Relaxed structures: Fm-3m Al(111) on P63/mmc SrCuAs(11-20)

18 cells of Al(111) on 2 of SrCuAs(11-20), with [10-1] along [0001]; the film is strained by +0.9% and +0.5% in the plane and −0.4% along its normal. The learned potential PET-MAD placed the film on the substrate, for up to three pairs of terminations. DFT then relaxed up to 6 Å on each side of the interface, with the rest of the substrate held and the rest of the film rigid, and the same atoms of each slab alone.

The interface (Al108As44Cu44Sr44), relaxed in r2SCAN+rVV10:
240
Lattice="0 8.5123 0 -14.6946 0 0 0 0 50.4" pbc="T T F"
As -12.395 2.123 7.682
As -5.048 2.123 7.682
Sr -7.347 4.257 7.718
Sr 0 4.257 7.718
As -9.645 6.378 7.682
As -2.297 6.378 7.682
Sr -14.692 8.511 7.719
Sr -7.344 8.511 7.719
Cu -10.106 2.126 8.046
Cu -2.759 2.126 8.046
Cu -11.939 6.377 8.044
Cu -4.592 6.377 8.044
Cu -13.422 2.129 9.838
As -8.53 2.127 9.809
Cu -6.075 2.129 9.838
As -1.183 2.127 9.809
Sr -11.022 4.254 9.849
Sr -3.675 4.254 9.849
As -13.511 6.384 9.814
Cu -8.618 6.385 9.84
As -6.163 6.384 9.814
Cu -1.271 6.385 9.84
Sr -11.022 8.511 9.846
Sr -3.675 8.511 9.846
Cu -9.8 2.128 11.946
Cu -2.453 2.128 11.946
Cu -12.24 6.385 11.948
Cu -4.892 6.385 11.948
Sr -7.349 0 11.958
Sr -0.002 0 11.958
As -12.252 2.125 11.966
As -4.904 2.125 11.966
Sr -7.346 4.254 11.958
Sr 0.001 4.254 11.958
As -9.789 6.382 11.968
As -2.442 6.382 11.968
Sr -11.021 0 14.06
Sr -3.674 0 14.06
Cu -13.47 2.128 14.06
As -8.572 2.128 14.06
Cu -6.123 2.128 14.06
As -1.225 2.128 14.06
Sr -11.021 4.256 14.06
Sr -3.674 4.256 14.06
As -13.47 6.384 14.06
Cu -8.572 6.384 14.06
As -6.123 6.384 14.06
Cu -1.225 6.384 14.06
Sr -7.347 0 16.181
Sr 0 0 16.181
As -12.245 2.128 16.181
Cu -9.796 2.128 16.181
As -4.898 2.128 16.181
Cu -2.449 2.128 16.181
Sr -7.347 4.256 16.181
Sr 0 4.256 16.181
Cu -12.245 6.384 16.181
As -9.796 6.384 16.181
Cu -4.898 6.384 16.181
As -2.449 6.384 16.181
Sr -11.021 0 18.302
Sr -3.674 0 18.302
Cu -13.47 2.128 18.302
As -8.572 2.128 18.302
Cu -6.123 2.128 18.302
As -1.225 2.128 18.302
Sr -11.021 4.256 18.302
Sr -3.674 4.256 18.302
As -13.47 6.384 18.302
Cu -8.572 6.384 18.302
As -6.123 6.384 18.302
Cu -1.225 6.384 18.302
Sr -7.347 0 20.423
Sr 0 0 20.423
As -12.245 2.128 20.423
Cu -9.796 2.128 20.423
As -4.898 2.128 20.423
Cu -2.449 2.128 20.423
Sr -7.347 4.256 20.423
Sr 0 4.256 20.423
Cu -12.245 6.384 20.423
As -9.796 6.384 20.423
Cu -4.898 6.384 20.423
As -2.449 6.384 20.423
Sr -11.021 0 22.544
Sr -3.674 0 22.544
Cu -13.47 2.128 22.544
As -8.572 2.128 22.544
Cu -6.123 2.128 22.544
As -1.225 2.128 22.544
Sr -11.021 4.256 22.544
Sr -3.674 4.256 22.544
As -13.47 6.384 22.544
Cu -8.572 6.384 22.544
As -6.123 6.384 22.544
Cu -1.225 6.384 22.544
Sr -7.351 0.009 24.637
As -12.242 2.112 24.631
As -4.894 2.145 24.629
Sr -0.004 4.25 24.639
Sr -7.347 4.262 24.634
As -9.805 6.401 24.632
As -2.457 6.369 24.634
Sr 0 8.508 24.637
Cu -9.814 2.125 24.659
Cu -2.466 2.134 24.66
Cu -12.233 6.394 24.657
Cu -4.885 6.378 24.656
Cu -13.505 2.133 26.669
Cu -6.157 2.129 26.664
Cu -8.547 6.396 26.668
Cu -1.201 6.378 26.674
As -1.291 2.103 26.78
As -8.638 2.157 26.777
Sr -11.032 4.262 26.788
As -13.414 6.36 26.773
As -6.068 6.413 26.771
Sr -3.687 8.511 26.79
Sr -11.018 0.005 26.911
Sr -3.669 4.26 26.909
Sr -7.389 0.02 28.632
Sr -0.047 4.245 28.634
Sr -7.3 4.274 28.602
Sr -14.645 8.5 28.608
As -4.992 2.086 28.78
As -12.339 2.184 28.789
As -9.707 6.303 28.807
As -2.368 6.483 28.815
Cu -12.156 6.255 29.146
Cu -4.831 6.507 29.148
Cu -2.562 1.898 29.177
Cu -9.901 2.379 29.177
Al -3.581 0.056 31.037
Al -10.934 4.288 31.032
Al -10.925 1.391 31.23
Al -1.153 1.467 31.236
Al -6.027 1.572 31.193
Al -13.372 2.768 31.204
Al -8.509 2.873 31.241
Al -3.568 2.946 31.224
Al -13.388 5.684 31.245
Al -3.577 5.678 31.192
Al -8.495 5.822 31.234
Al -1.155 7.033 31.249
Al -10.935 7.176 31.186
Al -6.026 7.175 31.253
Al -6.023 4.387 31.446
Al -8.481 0.093 31.507
Al -1.127 4.249 31.515
Al -13.382 8.473 31.461
Al -1.936 0.035 33.518
Al -4.37 1.456 33.473
Al -11.716 2.891 33.478
Al -9.284 4.315 33.514
Al -11.714 5.725 33.508
Al -4.366 7.133 33.515
Al -11.702 0.045 33.622
Al -6.793 0.062 33.623
Al -14.172 1.476 33.606
Al -9.289 1.512 33.603
Al -1.941 2.833 33.605
Al -6.824 2.872 33.6
Al -14.139 4.287 33.626
Al -4.354 4.301 33.62
Al -6.84 5.748 33.609
Al -1.941 5.739 33.596
Al -14.188 7.109 33.615
Al -9.288 7.118 33.592
Al -10.063 0.045 35.856
Al -5.164 0.045 35.856
Al -0.266 0.045 35.856
Al -12.512 1.464 35.856
Al -7.614 1.464 35.856
Al -2.715 1.464 35.856
Al -10.063 2.883 35.856
Al -5.164 2.883 35.856
Al -0.266 2.883 35.856
Al -12.512 4.301 35.856
Al -7.614 4.301 35.856
Al -2.715 4.301 35.856
Al -10.063 5.72 35.856
Al -5.164 5.72 35.856
Al -0.266 5.72 35.856
Al -12.512 7.139 35.856
Al -7.614 7.139 35.856
Al -2.715 7.139 35.856
Al -13.328 0.045 38.144
Al -8.43 0.045 38.144
Al -3.532 0.045 38.144
Al -10.879 1.464 38.144
Al -5.981 1.464 38.144
Al -1.083 1.464 38.144
Al -13.328 2.883 38.144
Al -8.43 2.883 38.144
Al -3.532 2.883 38.144
Al -10.879 4.301 38.144
Al -5.981 4.301 38.144
Al -1.083 4.301 38.144
Al -13.328 5.72 38.144
Al -8.43 5.72 38.144
Al -3.532 5.72 38.144
Al -10.879 7.139 38.144
Al -5.981 7.139 38.144
Al -1.083 7.139 38.144
Al -11.688 0.041 40.428
Al -6.79 0.041 40.428
Al -1.892 0.041 40.428
Al -14.137 1.46 40.428
Al -9.239 1.46 40.428
Al -4.341 1.46 40.428
Al -11.688 2.878 40.428
Al -6.79 2.878 40.428
Al -1.892 2.878 40.428
Al -14.137 4.297 40.428
Al -9.239 4.297 40.428
Al -4.341 4.297 40.428
Al -11.688 5.716 40.428
Al -6.79 5.716 40.428
Al -1.892 5.716 40.428
Al -14.137 7.134 40.428
Al -9.239 7.134 40.428
Al -4.341 7.134 40.428
Al -10.053 0.035 42.736
Al -5.154 0.035 42.736
Al -0.256 0.035 42.736
Al -12.502 1.454 42.736
Al -7.604 1.454 42.736
Al -2.705 1.454 42.736
Al -10.053 2.872 42.736
Al -5.154 2.872 42.736
Al -0.256 2.872 42.736
Al -12.502 4.291 42.736
Al -7.604 4.291 42.736
Al -2.705 4.291 42.736
Al -10.053 5.71 42.736
Al -5.154 5.71 42.736
Al -0.256 5.71 42.736
Al -12.502 7.129 42.736
Al -7.604 7.129 42.736
Al -2.705 7.129 42.736

The strained slab of Fm-3m Al(111) alone (Al108), relaxed in r2SCAN+rVV10:
108
Lattice="0 8.5123 0 -14.6946 0 0 0 0 25.6" pbc="T T F"
Al -13.392 0.052 7.028
Al -8.494 0.052 7.028
Al -3.596 0.052 7.028
Al -10.943 1.47 7.028
Al -6.045 1.471 7.028
Al -1.147 1.471 7.028
Al -13.392 2.889 7.028
Al -8.494 2.889 7.028
Al -3.596 2.889 7.028
Al -10.943 4.308 7.028
Al -6.045 4.308 7.028
Al -1.147 4.308 7.028
Al -13.392 5.727 7.028
Al -8.494 5.727 7.028
Al -3.596 5.727 7.028
Al -10.943 7.145 7.028
Al -6.045 7.145 7.028
Al -1.147 7.145 7.028
Al -11.755 0.052 9.368
Al -6.856 0.052 9.368
Al -1.958 0.052 9.368
Al -14.204 1.47 9.368
Al -9.306 1.47 9.368
Al -4.407 1.47 9.368
Al -11.755 2.889 9.368
Al -6.856 2.889 9.368
Al -1.958 2.889 9.368
Al -14.204 4.308 9.368
Al -9.306 4.308 9.368
Al -4.407 4.308 9.368
Al -11.755 5.727 9.368
Al -6.856 5.727 9.368
Al -1.958 5.726 9.368
Al -14.204 7.145 9.368
Al -9.306 7.145 9.368
Al -4.407 7.145 9.368
Al -10.108 0.051 11.655
Al -5.21 0.051 11.655
Al -0.311 0.051 11.655
Al -12.557 1.47 11.655
Al -7.659 1.47 11.655
Al -2.76 1.47 11.655
Al -10.108 2.888 11.655
Al -5.21 2.888 11.655
Al -0.311 2.888 11.655
Al -12.557 4.307 11.655
Al -7.659 4.307 11.655
Al -2.76 4.307 11.655
Al -10.108 5.726 11.655
Al -5.21 5.726 11.655
Al -0.311 5.726 11.655
Al -12.557 7.144 11.655
Al -7.659 7.144 11.655
Al -2.76 7.144 11.655
Al -13.373 0.051 13.943
Al -8.475 0.051 13.943
Al -3.577 0.051 13.943
Al -10.924 1.47 13.943
Al -6.026 1.47 13.943
Al -1.128 1.47 13.943
Al -13.373 2.888 13.943
Al -8.475 2.888 13.943
Al -3.577 2.888 13.943
Al -10.924 4.307 13.943
Al -6.026 4.307 13.943
Al -1.128 4.307 13.943
Al -13.373 5.726 13.943
Al -8.475 5.726 13.943
Al -3.577 5.726 13.943
Al -10.924 7.144 13.943
Al -6.026 7.144 13.943
Al -1.128 7.144 13.943
Al -11.733 0.046 16.227
Al -6.835 0.046 16.227
Al -1.937 0.046 16.227
Al -14.183 1.465 16.227
Al -9.284 1.465 16.227
Al -4.386 1.465 16.227
Al -11.733 2.884 16.227
Al -6.835 2.884 16.227
Al -1.937 2.884 16.227
Al -14.183 4.303 16.227
Al -9.284 4.303 16.227
Al -4.386 4.303 16.227
Al -11.733 5.721 16.227
Al -6.835 5.721 16.227
Al -1.937 5.721 16.227
Al -14.183 7.14 16.227
Al -9.284 7.14 16.227
Al -4.386 7.14 16.227
Al -10.098 0.041 18.536
Al -5.2 0.041 18.536
Al -0.301 0.041 18.536
Al -12.547 1.459 18.536
Al -7.649 1.459 18.536
Al -2.751 1.459 18.536
Al -10.098 2.878 18.536
Al -5.2 2.878 18.536
Al -0.301 2.878 18.536
Al -12.547 4.297 18.536
Al -7.649 4.297 18.536
Al -2.751 4.297 18.536
Al -10.098 5.715 18.536
Al -5.2 5.715 18.536
Al -0.301 5.715 18.536
Al -12.547 7.134 18.536
Al -7.649 7.134 18.536
Al -2.751 7.134 18.536
